Relaxed structures: Ta(110) on ZrO2(−111) (baddeleyite structure)

The metal film is strained to fit the substrate, and the learned potential PET-MAD placed it. DFT then relaxed the substrate's upper half and the film's two nearest planes, with the rest of the film rigid.

The substrate's slab alone (48 O and 24 Zr atoms), relaxed in r2SCAN+rVV10:
72
Lattice="-3.4999 6.5657 0 -10.0093 -6.5657 0 0 0 28.2906" pbc="T T F"
O -8.281 -4.994 5.5
O -5.027 1.572 5.5
O -8.807 2.448 5.938
O -2.052 2.448 5.938
O -6.785 -0.765 6.017
O -3.531 5.801 6.017
Zr -10.053 -5.068 6.373
O -9.896 -2.932 6.358
Zr -6.798 1.498 6.373
O -6.641 3.634 6.358
Zr -11.909 -2.158 6.643
Zr -5.154 -2.159 6.643
O -10.539 -0.566 6.698
O -3.784 -0.566 6.698
Zr -8.573 -1.451 6.913
Zr -10.41 1.501 6.938
Zr -3.656 1.501 6.938
Zr -5.319 5.115 6.913
O -7.114 -2.895 7.44
O -3.859 3.671 7.44
O -8.409 0.525 7.634
O -1.655 0.525 7.634
O -8.879 -5.116 7.989
O -5.624 1.45 7.989
O -11.662 -2.476 8.623
O -4.908 -2.476 8.623
O -8.859 -1.76 9.001
O -5.605 4.805 9.001
O -10.139 1.708 9.226
O -3.384 1.708 9.226
Zr -6.884 -2.649 9.547
Zr -3.63 3.917 9.547
O -6.667 -0.604 9.635
O -3.412 5.962 9.635
Zr -8.634 0.29 9.808
Zr -1.88 0.29 9.808
Zr -8.62 -5.611 9.969
Zr -5.365 0.954 9.969
O -10.59 -4.694 10.137
O -7.335 1.872 10.137
Zr -10.387 -2.643 10.245
Zr -7.132 3.922 10.245
O -10.591 -0.462 10.552
O -3.837 -0.462 10.552
O -8.396 -3.553 10.78
O -5.141 3.013 10.78
O -5.597 -2.826 11.163
O -2.342 3.739 11.163
O -8.368 -0.193 11.793
O -1.614 -0.193 11.793
O -12.335 0.722 12.14
O -5.58 0.722 12.139
O -10.141 -2.414 12.352
O -6.887 4.152 12.352
Zr -8.675 -3.862 12.861
Zr -10.333 -0.248 12.851
Zr -3.579 -0.248 12.851
Zr -5.42 2.703 12.861
Zr -5.343 -3.151 13.143
O -10.211 1.82 13.087
O -3.456 1.82 13.087
Zr -2.088 3.414 13.143
O -7.355 -2.38 13.422
Zr -7.192 -0.242 13.407
Zr -0.437 -0.242 13.407
O -4.1 4.186 13.422
O -10.461 -4.553 13.759
O -7.206 2.013 13.759
O -11.944 -1.191 13.851
O -5.189 -1.191 13.851
O -8.964 -0.316 14.286
O -2.21 -0.316 14.286

The strained film alone (44 Ta atoms), relaxed in r2SCAN+rVV10:
44
Lattice="-3.4999 6.5657 0 -10.0093 -6.5657 0 0 0 28.2906" pbc="T T F"
Ta -9.67 -4.021 16.767
Ta -4.484 -2.23 16.767
Ta -7.259 -1.633 16.767
Ta -10.033 -1.036 16.767
Ta -12.807 -0.44 16.767
Ta -2.073 0.157 16.767
Ta -4.847 0.754 16.767
Ta -7.621 1.351 16.767
Ta -10.396 1.948 16.767
Ta -2.435 3.142 16.767
Ta -5.21 3.739 16.767
Ta -5.689 -3.426 18.922
Ta -8.464 -2.829 18.922
Ta -11.238 -2.232 18.922
Ta -3.278 -1.039 18.922
Ta -6.052 -0.442 18.922
Ta -8.826 0.155 18.922
Ta -11.601 0.752 18.922
Ta -0.866 1.349 18.922
Ta -3.64 1.946 18.922
Ta -6.415 2.543 18.922
Ta -4.003 4.93 18.922
Ta -9.668 -4.024 21.18
Ta -4.482 -2.234 21.18
Ta -7.256 -1.637 21.18
Ta -10.031 -1.04 21.18
Ta -12.805 -0.443 21.18
Ta -2.07 0.154 21.18
Ta -4.845 0.751 21.18
Ta -7.619 1.348 21.18
Ta -10.394 1.945 21.18
Ta -2.433 3.138 21.18
Ta -5.208 3.735 21.18
Ta -5.688 -3.427 23.51
Ta -8.462 -2.83 23.51
Ta -11.237 -2.234 23.51
Ta -3.276 -1.04 23.51
Ta -6.051 -0.443 23.51
Ta -8.825 0.154 23.51
Ta -11.599 0.751 23.51
Ta -0.865 1.348 23.51
Ta -3.639 1.945 23.51
Ta -6.413 2.541 23.51
Ta -4.002 4.929 23.51
